Relaxed structures: amorphous SiO2/HfO2 with an oxide layer of 50% Ti and 50% W

Each slab has the added oxide between SiO2 below and HfO2 above. Learned potentials melted, quenched and relaxed it. DFT then relaxed only its middle, for up to 12 steps.

A slab (Hf24O116Si24Ti4W4), relaxed in r2SCAN:
172
Lattice="10.5 0 0 0 10.5 0 0 0 30" pbc="T T F"
O 4.05 3.231 5.291
O 6.595 4.036 5.363
O 1.349 4.02 5.543
O 7.47 6.649 5.554
O 6.12 1.372 5.7
O 5.039 7.69 5.709
O 3.249 5.728 5.774
Si 5.555 2.891 5.875
O 6.96 9.418 5.911
Si 2.902 4.169 6.023
O 9.084 4.483 5.962
Si 7.578 5.099 6.128
Si 6.583 7.89 6.19
O 8.576 0.774 6.382
Si 0.034 3.964 6.528
Si 3.808 7.034 6.538
Si 7.029 0.372 6.636
O 2.605 8.134 6.647
O 0.008 2.388 6.915
O 0.534 10.145 6.88
Si 9.966 0.881 7.192
O 5.448 2.96 7.482
Si 1.488 8.949 7.533
O 2.979 3.756 7.615
O 0.316 5.029 7.719
O 6.995 5.216 7.663
O 6.71 7.757 7.815
O 4.504 6.445 7.912
O 0.514 7.755 8.089
O 6.599 0.377 8.261
Si 4.164 3.02 8.439
Si 6.077 6.374 8.382
O 2.411 9.719 8.619
O 9.461 0.794 8.722
Si 0.559 6.25 8.73
O 3.743 1.508 8.847
Si 2.648 0.492 9.604
O 1.938 5.984 9.583
O 4.738 3.926 9.686
Si 6.377 10.19 9.714
O 9.825 6.161 9.769
O 5.094 9.172 9.815
O 6.194 6.191 9.936
O 1.219 1.182 9.973
O 7.397 3.83 10.147
O 7.642 9.278 10.148
Si 10.106 1.007 10.215
Si 6.03 4.649 10.386
O 6.172 0.922 10.792
O 9.557 2.409 10.837
O 3.183 10.33 10.993
Si 4.097 8.978 11.106
Si 2.325 6.241 11.158
O 3.21 7.612 11.153
O 9.72 10.261 11.218
Si 8.423 3.441 11.357
Si 9.822 6.23 11.384
Si 8.538 9.132 11.492
O 9.096 7.63 11.758
O 9.101 4.839 11.908
O 5.762 4.931 11.947
O 3.138 5.019 11.918
O 0.874 6.336 11.906
Si 6.048 1.774 12.183
O 4.67 2.681 12.211
O 7.421 2.656 12.398
Si 4.432 4.258 12.548
O 4.975 8.979 12.456
O 7.564 9.395 12.763
O 5.884 0.774 13.431
Si 6.097 9.67 13.4
O 4.645 4.476 14.155
O 0.489 8.808 14.603
O 5.738 9.168 14.907
O 2.3 3.103 15.171
O 8.239 10.125 15.226
O 6.673 6.096 15.383
O 1.683 6.43 15.513
O 9.239 6.713 15.535
O 6.723 3.158 15.668
W 5.663 4.688 15.686
W 0.29 7.636 15.812
O 10.059 3.003 15.851
W 1.255 3.038 16.515
O 4.252 5.147 16.714
Ti 5.412 9.159 16.676
O 4.053 7.929 16.79
W 8.273 10.007 16.916
Hf 8.351 3.081 16.972
Ti 8.063 6.224 17.025
Ti 2.859 6.583 17.047
O 9.52 8.652 17.09
O 6.433 0.312 17.168
O 6.879 8.218 17.226
O 8.989 1.104 17.343
O 1.533 1.445 17.308
O 9.166 4.892 17.311
O 1.395 7.938 17.355
O 1.587 4.546 17.533
O 6.749 4.762 17.463
O 7.726 2.751 18.946
O 2.832 6.608 18.927
O 8.075 6.634 18.93
O 10.419 2.92 18.997
O 5.204 9.632 18.965
O 5.228 2.714 19.076
O 7.796 9.796 19.131
O 0.035 9.847 19.181
O 2.492 9.846 19.15
Hf 6.35 0.943 19.308
O 0.32 6.189 19.332
O 5.479 6.275 19.27
Hf 1.216 1.04 19.368
O 2.371 2.857 19.364
Hf 1.2 8.138 19.417
Hf 6.3 4.423 19.462
Hf 6.482 8.032 19.49
Ti 1.08 4.421 19.563
Hf 9.066 2.778 20.59
Hf 3.877 6.319 20.645
Hf 9.226 6.303 20.635
Hf 3.81 9.739 20.628
Hf 3.818 2.713 20.656
Hf 9.141 9.842 20.655
O 4.96 0.939 20.788
O 10.213 1.135 20.86
O 4.859 4.481 20.901
O 10.201 4.457 20.942
O 4.987 8.061 20.941
O 10.208 8.072 20.884
O 7.631 1.09 20.994
O 7.667 4.574 20.958
O 2.328 4.738 21.013
O 2.437 1.01 21.1
O 2.437 8.03 21.08
O 7.7 8.039 21.095
O 3.547 2.807 22.749
O 8.797 2.809 22.744
O 3.545 6.306 22.743
O 8.794 6.307 22.737
O 3.55 9.811 22.748
O 8.799 9.812 22.742
O 1.017 2.808 22.943
O 6.266 2.806 22.942
O 1.014 6.308 22.932
O 6.265 6.307 22.931
O 1.02 9.81 22.942
O 6.267 9.807 22.939
Hf 2.134 1.06 23.233
Hf 7.383 1.057 23.226
Hf 2.131 4.56 23.227
Hf 7.381 4.558 23.221
Hf 2.131 8.057 23.224
Hf 7.381 8.057 23.219
Hf 4.795 2.806 24.334
Hf 10.042 2.808 24.332
Hf 4.794 6.305 24.327
Hf 10.042 6.308 24.324
Hf 4.795 9.805 24.333
Hf 10.044 9.807 24.33
O 3.497 1.06 24.713
O 8.745 1.06 24.704
O 3.495 4.561 24.704
O 5.939 4.559 24.748
O 8.744 4.563 24.7
O 0.689 8.055 24.749
O 3.497 8.056 24.699
O 5.94 8.053 24.749
O 8.746 8.059 24.694
O 0.688 1.058 24.756
O 5.94 1.054 24.753
O 0.687 4.561 24.75

A slab (Hf24O116Si24Ti4W4), relaxed in r2SCAN:
172
Lattice="10.5 0 0 0 10.5 0 0 0 30" pbc="T T F"
O 5.556 5.339 5.333
O 2.915 6.08 5.36
O 3.831 10.454 5.373
O 4.749 7.971 5.454
O 6.627 9.704 5.477
O 1.243 9.675 5.608
Si 4.431 6.442 5.839
O 7.293 3.114 5.886
O 9.223 9.119 5.876
Si 5.069 9.499 5.913
O 1.045 4.351 5.994
O 0.517 7.113 5.992
Si 2.395 0.167 6.171
O 1.891 1.73 6.226
Si 1.555 5.878 6.25
O 9.864 2.401 6.297
Si 6.113 4.17 6.332
Si 0.204 8.68 6.384
Si 7.862 9.688 6.554
Si 0.844 2.901 6.731
O 4.822 3.277 6.804
Si 8.362 2.306 6.863
O 8.015 0.734 7.042
O 4.457 6.346 7.453
O 5.171 9.845 7.512
O 6.718 4.893 7.671
O 2.683 10.059 7.658
O 1.917 5.953 7.831
O 7.599 8.615 7.769
O 0.293 8.938 7.991
O 8.348 3.036 8.334
O 0.941 3.118 8.344
Si 4.509 2.993 8.384
Si 3.371 5.82 8.516
Si 4.021 10.445 8.493
O 3.85 1.557 8.583
Si 7.117 3.914 8.914
O 3.652 4.265 8.933
O 5.888 2.918 9.226
Si 7.641 8.453 9.372
Si 10.345 9.313 9.474
O 9.641 0.29 9.626
O 3.51 6.739 9.826
O 6.825 7.178 9.902
O 9.179 8.266 9.898
O 4.006 9.773 9.921
Si 0.924 2.919 9.963
O 6.975 9.774 10.021
O 1.755 1.556 10.347
O 7.462 4.696 10.266
O 1.144 9.386 10.439
O 9.915 2.692 10.578
O 1.525 4.186 10.77
Si 9.46 1.195 10.987
Si 6.866 6.001 11.006
Si 1.471 0.251 11.288
Si 3.961 6.703 11.381
O 5.344 5.845 11.539
Si 4.129 9.761 11.528
Si 6.945 10.32 11.544
O 7.973 1.085 11.61
O 5.411 0.189 11.883
O 4.26 8.205 11.94
O 0.074 0.615 12.064
Si 1.494 5.019 12.176
O 0.077 5.829 12.218
O 2.739 6.053 12.195
O 7.875 6.283 12.242
O 2.784 10.424 12.174
O 7.42 9.121 12.523
Si 9.232 5.9 13.106
O 1.633 4.093 13.486
O 9.026 4.576 13.967
Ti 7.663 8.134 14.014
O 9.233 7.246 14.05
O 5.12 10.154 14.462
O 3.151 1.81 14.696
O 6.366 7.047 14.719
O 4.395 5.122 14.769
Ti 1.84 3.174 15.056
O 8.146 9.54 15.169
O 0.183 2.596 15.418
W 4.022 0.444 15.504
Hf 8.843 3.357 15.528
O 7.354 2.111 15.556
W 5.564 5.759 15.831
O 7.06 4.673 15.993
O 2.779 9.753 15.966
O 0.251 8.819 16.349
O 2.369 3.905 16.57
W 9.113 9.343 16.697
O 4.954 1.072 16.942
O 4.833 6.939 17.006
O 8.135 7.67 16.956
Hf 6.49 2.828 17.181
O 9.25 0.519 17.332
O 4.982 4.146 17.272
Ti 1.954 8.87 17.503
O 8.568 3.415 17.568
O 2.421 7.276 17.841
Hf 3.182 4.077 18.424
O 3.51 9.445 18.463
O 8.943 9.037 18.649
O 9.422 5.949 18.849
O 6.585 6.437 18.785
W 8.228 7.219 18.817
O 1.261 4.867 18.899
O 0.903 9.555 18.944
O 6.187 1.871 18.981
O 3.354 2.161 19.007
Hf 4.395 7.545 18.957
O 0.585 2.111 19.164
O 5.834 9.186 19.212
Hf 4.52 0.506 19.306
Hf 9.765 3.843 19.303
Hf 9.719 0.431 19.474
O 4.283 5.527 19.456
O 8.841 2.158 20.01
O 7.713 4.277 20.206
O 2.871 7.473 20.439
Hf 6.129 5.47 20.638
O 7.997 7.72 20.552
O 8.034 10.47 20.634
O 2.949 0.27 20.7
Hf 1.9 2.051 20.671
Hf 7.003 2.297 20.743
Hf 1.655 5.673 20.703
O 2.688 3.887 20.787
Hf 1.663 9.032 20.756
Ti 6.738 9.252 20.838
O 5.56 0.444 21.128
O 0.072 4.129 21.147
O 5.479 7.419 21.099
O 0.334 0.317 21.168
O 5.466 3.695 21.212
O 0.427 7.39 21.158
O 1.395 2.126 22.801
O 6.645 2.127 22.799
O 1.397 5.627 22.803
O 6.646 5.628 22.801
O 1.399 9.121 22.806
O 6.647 9.124 22.802
O 4.119 2.135 22.995
O 9.368 2.125 22.993
O 4.117 5.637 22.997
O 9.369 5.63 22.997
O 4.119 9.132 22.996
O 9.37 9.126 22.996
Hf 5.234 0.382 23.283
Hf 10.484 0.377 23.284
Hf 5.234 3.885 23.283
Hf 10.484 3.878 23.284
Hf 5.236 7.383 23.285
Hf 10.488 7.378 23.288
Hf 2.648 2.133 24.385
Hf 7.896 2.126 24.384
Hf 2.648 5.633 24.389
Hf 7.899 5.627 24.386
Hf 2.651 9.131 24.39
Hf 7.9 9.126 24.386
O 1.353 0.383 24.759
O 3.794 0.384 24.808
O 6.601 0.381 24.758
O 9.044 0.376 24.808
O 1.352 3.883 24.759
O 3.795 3.884 24.809
O 6.602 3.881 24.757
O 9.044 3.875 24.807
O 1.357 7.377 24.764
O 3.8 7.385 24.816
O 6.607 7.378 24.759
O 9.048 7.378 24.814

A slab (Hf24O116Si24Ti4W4), relaxed in r2SCAN:
172
Lattice="10.5 0 0 0 10.5 0 0 0 30" pbc="T T F"
O 7.792 6.409 5.388
O 9.318 0.576 5.502
O 6.5 4.325 5.541
O 5.131 6.697 5.496
O 0.735 9.336 5.526
O 4.4 3.028 5.578
O 9.634 3.344 5.672
O 7.236 1.981 5.827
O 1.735 3.892 5.763
O 2.828 7.731 5.785
O 10.344 5.91 5.879
Si 6.416 5.857 5.963
Si 5.953 2.95 6.143
O 9.013 8.357 6.141
Si 8.843 1.992 6.162
Si 9.833 9.723 6.238
Si 0.259 4.372 6.282
Si 9.035 6.769 6.343
Si 2.049 9.017 6.383
Si 3.193 3.701 6.491
O 2.794 10.474 6.49
Si 3.943 6.858 6.598
O 3.531 5.275 6.972
O 3.059 2.506 7.614
O 6.294 5.914 7.592
O 9.304 1.963 7.731
O 5.747 2.725 7.732
Si 2.815 0.906 7.843
O 4.352 7.884 7.835
O 9.842 10.011 7.838
O 0.318 4.396 7.91
O 8.743 6.346 7.916
O 1.593 8.544 7.866
O 1.346 0.961 8.534
Si 10.226 0.905 8.565
O 3.918 0.04 8.728
Si 7.461 5.685 8.694
O 7.516 4.09 9.011
Si 6.606 2.726 9.099
Si 4.232 8.969 9.07
O 7.057 1.144 9.243
O 1.719 6.267 9.15
Si 1.044 4.795 9.337
Si 1.572 7.882 9.345
O 5.697 9.192 9.719
O 2.02 3.562 9.853
O 2.987 8.419 10.002
O 9.725 1.122 10.056
O 7.159 6.472 10.053
O 0.187 8.298 10.116
Si 6.722 10.361 10.225
O 5.766 3.036 10.436
O 8.093 9.506 10.426
O 0.163 5.044 10.71
Si 9.421 8.78 11.067
Si 2.239 2.717 11.259
O 6.004 0.62 11.514
O 1.278 1.449 11.508
O 3.687 2.071 11.488
Si 10.243 1 11.577
Si 5.287 2.086 11.647
Si 7.354 6.735 11.635
O 8.823 7.454 11.815
O 10.047 9.952 12.013
Si 0.755 5.007 12.24
O 6.195 7.704 12.237
O 9.362 2.069 12.426
O 1.866 3.807 12.405
O 7.148 5.289 12.387
O 1.61 6.237 12.86
O 5.683 2.803 13.06
O 9.988 4.625 13.154
O 4.543 5.092 13.275
Si 9.369 3.201 13.578
W 6.257 4.425 13.853
Ti 3.084 5.912 13.954
Ti 5.653 7.812 13.971
O 7.896 3.541 14.137
O 1.459 10.12 14.156
O 3.833 7.475 14.279
O 6.59 6.366 14.605
O 6.332 9.28 14.668
O 9.155 10.211 14.711
O 10.237 2.605 14.807
O 10.254 7.875 15.015
W 0.282 9.719 15.314
O 5.882 4.341 15.631
O 2.86 4.91 15.583
Hf 7.462 10.023 16.107
O 8.142 1.425 16.343
O 0.33 0.678 16.562
W 9.734 2.22 16.569
Ti 6.628 6.03 16.624
O 8.401 6.492 16.682
Ti 9.975 7.327 16.697
O 0.841 5.993 16.793
O 8.989 3.849 16.902
O 1.112 8.768 16.858
O 1.233 3.104 16.962
O 5.599 7.329 17.033
W 1.962 4.677 17.15
O 8.867 9.031 17.166
O 6.126 10.089 17.528
O 3.292 4.905 18.403
O 6.782 5.16 18.414
O 9.807 2.1 18.507
O 3.903 2.347 18.574
O 10.38 7.479 18.742
O 3.424 7.595 18.665
O 6.905 2.631 18.835
Hf 1.733 8.759 18.769
Hf 5.116 8.908 18.798
Hf 8.692 3.909 18.949
O 0.058 4.693 18.917
Hf 5.201 3.749 19.026
O 3.175 10.12 19.011
O 7.031 8.072 19.089
Hf 8.913 8.918 19.237
O 0.288 10.013 19.509
O 5.388 0.023 20.147
Hf 3.556 1.247 20.122
O 8.451 0.098 20.185
Hf 6.893 1.304 20.339
Hf 10.349 1.288 20.28
Hf 0.061 6.131 20.344
Hf 3.368 6.349 20.32
Hf 6.869 6.48 20.297
O 5.137 5.242 20.395
O 8.554 5.309 20.401
O 1.693 1.986 20.619
O 1.806 5.253 20.719
O 1.69 7.797 20.671
O 5.114 7.778 20.715
O 5.171 2.586 20.776
O 8.73 2.611 20.762
O 8.787 7.74 20.838
O 3.437 1.367 22.419
O 6.938 1.368 22.421
O 10.44 1.366 22.419
O 3.44 6.619 22.411
O 6.941 6.619 22.413
O 10.44 6.618 22.411
O 3.437 3.893 22.606
O 6.938 3.895 22.609
O 10.44 3.893 22.609
O 3.444 9.146 22.608
O 6.943 9.147 22.605
O 10.439 9.145 22.609
Hf 1.688 2.776 22.901
Hf 5.187 2.779 22.898
Hf 8.688 2.778 22.9
Hf 1.692 8.03 22.892
Hf 5.193 8.03 22.892
Hf 8.69 8.029 22.895
Hf 3.442 0.113 24.002
Hf 6.941 0.114 24.002
Hf 10.44 0.113 24.003
Hf 3.439 5.366 23.994
Hf 6.94 5.366 23.996
Hf 10.441 5.366 23.996
O 1.687 1.406 24.377
O 5.185 1.411 24.375
O 8.691 1.409 24.375
O 1.69 4.216 24.426
O 5.187 4.221 24.42
O 8.688 4.218 24.424
O 1.688 6.659 24.364
O 5.19 6.661 24.366
O 8.692 6.659 24.368
O 1.692 9.464 24.422
O 5.195 9.467 24.424
O 8.688 9.465 24.427

A slab (Hf24O116Si24Ti4W4), relaxed in r2SCAN:
172
Lattice="10.5 0 0 0 10.5 0 0 0 30" pbc="T T F"
O 3.676 7.601 5.284
O 3.082 10.198 5.417
O 5.307 5.463 5.499
O 2.122 2.226 5.58
O 2.661 4.949 5.574
O 0.123 4.007 5.775
O 5.762 9.239 5.79
Si 3.829 6.07 5.881
O 0.396 0.261 6.008
O 7.866 4.524 6.032
O 7.292 7.121 6.024
Si 4.127 9.036 5.963
O 8.884 2.026 6.133
Si 1.704 3.715 6.137
O 8.358 9.813 6.087
Si 1.979 0.696 6.156
Si 6.698 5.622 6.38
Si 9.169 3.607 6.458
Si 7.172 8.71 6.456
Si 9.377 0.523 6.586
O 3.804 6.419 7.463
O 4.008 9.13 7.579
O 1.901 3.538 7.74
O 2.336 0.606 7.751
O 6.119 5.39 7.931
O 9.402 3.874 8.043
O 7.287 8.563 8.09
O 9.405 0.626 8.213
O 8.967 6.445 8.326
Si 3.455 10.267 8.575
Si 4.685 5.792 8.655
Si 9.754 5.168 8.948
O 0.86 5.498 9
Si 8.414 7.812 9.001
O 4.608 0.813 9.097
Si 2.018 4.341 9.163
O 9.74 8.756 9.217
O 3.616 4.675 9.266
Si 9.771 10.348 9.577
O 2.969 9.393 9.848
O 4.946 6.703 9.959
O 0.654 0.453 10.178
O 9.066 4.853 10.356
O 7.717 7.479 10.397
O 1.499 3.706 10.587
O 8.629 0.03 10.705
Si 4.611 1.186 10.684
O 3.04 1.597 10.931
O 5.809 2.137 11.164
Si 1.635 0.867 11.399
Si 3.44 9.393 11.406
O 4.763 10.314 11.549
Si 4.675 6.712 11.558
Si 8.765 4.711 11.924
Si 7.527 7.357 11.988
O 3.811 7.992 11.994
Si 1.017 3.507 12.147
O 7.55 3.69 12.201
O 3.726 5.567 12.16
O 2.129 9.999 12.163
O 6.072 6.757 12.321
Si 8.549 10.181 12.298
O 0.95 1.913 12.4
Si 6.788 2.294 12.476
O 8.535 6.203 12.537
O 10.074 4.068 12.555
O 7.663 8.839 12.596
O 7.781 1.02 12.84
O 1.38 6.944 12.822
O 10.001 9.819 12.903
O 1.943 4.266 13.223
Si 2.461 5.795 13.16
Ti 0.663 8.516 13.667
O 5.915 2.339 13.826
O 2.959 6.151 14.714
O 1.875 9.182 14.707
O 10.147 7.742 14.97
O 5.604 10.178 15.217
Ti 6.228 1.319 15.311
O 9.345 2.63 15.745
O 5.806 4.75 15.742
O 7.469 8.616 15.791
O 0.01 10.474 16.233
O 7.754 0.813 16.321
O 0.864 4.937 16.316
Ti 8.907 7.703 16.299
O 2.853 1.037 16.444
O 8.334 5.92 16.405
W 2.292 5.987 16.406
O 5.171 2.064 16.557
Hf 2.03 9.664 16.693
W 5.809 8.943 16.755
O 3.994 9.043 16.824
Hf 9.439 4.264 16.921
W 9.423 1.157 16.955
Ti 6.498 5.36 17.067
O 1.809 7.55 17.073
O 5.881 7.202 17.202
O 3.611 5.262 17.296
O 7.596 3.755 17.73
W 3.821 1.753 17.799
O 10.393 2.561 17.856
O 9.346 8.208 17.978
O 6.328 9.827 18.177
O 1.591 10.362 18.476
O 2.548 2.852 18.574
O 9.109 0.485 18.695
O 5.035 2.899 18.825
O 9.848 4.957 18.77
O 4.183 0.442 18.913
O 5.822 5.234 19.097
O 1.875 5.183 19.289
Hf 3.822 4.522 19.423
Hf 0.676 3.377 19.543
Hf 6.912 3.312 19.575
Hf 9.139 8.486 19.942
O 8.973 3.051 20.139
O 2.026 8.322 20.145
O 7.858 6.949 20.205
O 5.63 8.321 20.197
O 6.923 1.474 20.306
Hf 5.662 10.233 20.348
Hf 1.918 10.252 20.398
O 0.628 1.632 20.524
O 3.876 6.343 20.47
Hf 9.118 5.377 20.635
Hf 9.078 1.062 20.698
Hf 5.855 6.502 20.741
O 10.325 7.042 20.682
Hf 1.846 6.526 20.787
O 7.737 9.711 20.962
O 10.45 9.758 21.019
O 7.212 4.618 21.145
O 3.824 3.886 21.204
O 0.4 4.541 21.228
O 3.826 10.049 21.201
O 2.073 0.462 22.784
O 5.574 0.465 22.779
O 9.064 0.464 22.781
O 2.075 5.714 22.789
O 5.578 5.717 22.791
O 9.067 5.715 22.792
O 2.078 3.185 22.977
O 5.575 3.188 22.983
O 9.073 3.189 22.98
O 2.077 8.435 22.98
O 5.579 8.435 22.983
O 9.075 8.435 22.98
Hf 0.326 4.302 23.269
Hf 3.826 4.301 23.271
Hf 7.324 4.305 23.274
Hf 0.325 9.55 23.266
Hf 3.829 9.549 23.264
Hf 7.326 9.551 23.264
Hf 2.076 1.712 24.367
Hf 5.574 1.711 24.367
Hf 9.072 1.714 24.366
Hf 2.077 6.965 24.372
Hf 5.578 6.964 24.377
Hf 9.075 6.965 24.376
O 0.318 0.417 24.737
O 3.828 0.415 24.737
O 7.321 0.418 24.738
O 0.327 5.668 24.744
O 3.826 5.667 24.746
O 0.327 2.858 24.79
O 3.823 2.857 24.797
O 7.324 2.86 24.797
O 7.323 5.668 24.754
O 0.326 8.111 24.795
O 3.827 8.11 24.794
O 7.329 8.113 24.799

A slab (Hf24O116Si24Ti4W4), relaxed in r2SCAN:
172
Lattice="10.5 0 0 0 10.5 0 0 0 30" pbc="T T F"
O 2.317 4.683 5.213
O 4.77 3.497 5.406
O 10.159 4.002 5.375
O 4.715 6.122 5.483
O 7.372 3.883 5.765
Si 3.841 4.795 5.805
O 1.594 2.268 5.986
Si 1.159 3.825 6.001
O 6.919 7.622 6.017
O 6.469 1.469 6.238
Si 6.066 3.047 6.289
Si 8.874 3.632 6.327
O 2.811 0.039 6.359
O 8.157 9.908 6.359
Si 5.41 7.195 6.493
O 8.982 2.022 6.62
O 4.389 8.449 6.561
O 9.612 7.793 6.773
Si 7.846 0.887 6.916
Si 8.081 8.376 6.901
Si 2.26 1.358 7.135
Si 3.17 9.232 7.252
O 3.602 4.779 7.404
O 1.856 8.238 7.419
O 1.033 4.197 7.588
O 8.996 4.578 7.649
O 3.384 2.216 7.947
O 5.712 3.369 7.861
Si 0.318 7.854 7.894
O 5.585 6.609 8.008
O 1.217 0.791 8.238
Si 4.162 3.597 8.346
O 7.768 0.681 8.501
Si 10.361 4.846 8.502
O 7.567 8.204 8.46
O 3.718 9.927 8.628
O 0.245 6.421 8.668
O 10.392 9.069 8.87
Si 6.35 7.438 9.199
Si 0.403 0.051 9.443
O 5.623 0.861 9.835
O 9.972 1.34 9.846
Si 7.197 1.229 9.893
O 7.774 2.765 9.892
O 3.982 3.942 9.884
O 10.193 4.065 9.902
O 5.508 8.615 9.928
Si 4.696 10.013 9.901
O 6.775 6.379 10.34
Si 9.351 2.765 10.357
O 1.028 10.092 10.884
O 7.775 0.585 11.286
O 3.851 10.19 11.254
Si 4.268 3.781 11.46
O 5.8 4.29 11.732
Si 6.334 5.831 11.798
O 3.993 2.282 11.931
O 9.285 2.693 11.971
O 3.277 4.801 12.246
Si 3.69 0.779 12.445
O 5.076 6.716 12.375
Si 8.694 1.27 12.49
Si 0.896 10.236 12.511
O 9.958 0.363 12.867
O 7.502 6.063 12.885
O 2.164 0.647 12.973
Si 3.787 6.065 13.122
O 2.682 7.185 13.294
O 0.875 8.886 13.415
O 4.783 0.429 13.576
O 7.694 1.414 13.745
O 7.164 9.028 13.665
Ti 6.471 0.133 14.156
Ti 7.431 7.329 14.218
Si 1.731 7.91 14.382
O 10.042 4.35 14.522
O 4.237 5.524 14.582
O 0.859 6.713 15.116
O 8.86 7.034 15.294
O 6.353 7.037 15.636
O 2.519 8.638 15.578
W 10.041 5.519 15.735
O 5.676 3.647 15.816
O 6.381 0.194 15.929
O 2.966 3.654 16.054
W 4.322 4.817 16.304
O 8.259 4.995 16.55
O 3.517 6.401 16.98
O 3.585 0.801 17.12
O 0.403 4.768 17.148
Ti 7.422 6.675 17.096
Ti 5.265 0.157 17.33
O 0.834 1.914 17.314
Hf 7.087 3.383 17.275
O 7.974 8.531 17.282
O 8.745 2.333 17.478
O 5.963 5.405 17.518
Hf 2.774 8.141 17.492
O 0.645 8.787 17.586
O 4.727 8.832 17.685
Hf 2.733 2.515 17.753
O 5.755 1.997 18.034
O 9.467 6.684 17.997
O 4.062 4.151 18.206
W 9.509 8.594 18.266
O 9.132 10.472 18.403
W 10.092 1.526 18.573
O 1.64 6.79 19.026
O 6.179 10.386 19.035
Hf 0.347 5.32 19.131
O 1.559 3.699 19.214
O 6.801 7.008 19.194
O 7.08 3.894 19.259
O 0.856 0.567 19.524
Hf 5.441 5.212 19.549
O 3.076 8.882 19.551
O 3.341 1.817 19.65
Hf 5.242 8.795 19.805
Hf 5.425 1.611 20.017
O 9.581 2.636 19.976
O 9.376 8.293 20.053
O 4.359 6.78 20.321
O 9.306 5.403 20.508
O 4.632 3.706 20.679
Hf 2.435 0.111 20.821
Hf 2.47 7.234 20.84
Hf 2.654 3.497 20.92
Hf 7.931 7.094 20.924
O 4.502 10.459 20.873
Hf 8.137 3.672 20.968
O 6.833 2.09 21.349
O 1.662 5.363 21.279
O 6.605 8.558 21.344
O 6.804 5.361 21.368
O 1.668 1.891 21.533
O 1.522 8.887 21.48
O 2.758 0.128 23.07
O 8.009 0.121 23.078
O 2.756 3.63 23.075
O 8.007 3.627 23.078
O 2.751 7.137 23.073
O 8.004 7.126 23.077
O 0.232 0.129 23.265
O 5.483 0.128 23.271
O 0.231 3.63 23.266
O 5.483 3.628 23.272
O 0.227 7.131 23.266
O 5.478 7.128 23.269
Hf 1.348 1.879 23.556
Hf 6.598 1.877 23.564
Hf 1.345 5.382 23.557
Hf 6.595 5.38 23.562
Hf 1.347 8.88 23.554
Hf 6.597 8.878 23.562
Hf 4.011 0.127 24.656
Hf 9.266 0.125 24.658
Hf 4.011 3.627 24.659
Hf 9.263 3.627 24.659
Hf 4.008 7.13 24.657
Hf 9.261 7.128 24.659
O 2.72 1.881 25.027
O 7.972 1.88 25.033
O 2.716 5.384 25.028
O 7.97 5.38 25.032
O 2.719 8.884 25.028
O 7.97 8.877 25.035
O 5.16 1.877 25.084
O 10.412 1.877 25.079
O 5.157 5.379 25.085
O 10.41 5.379 25.081
O 5.159 8.876 25.084
O 10.412 8.879 25.081
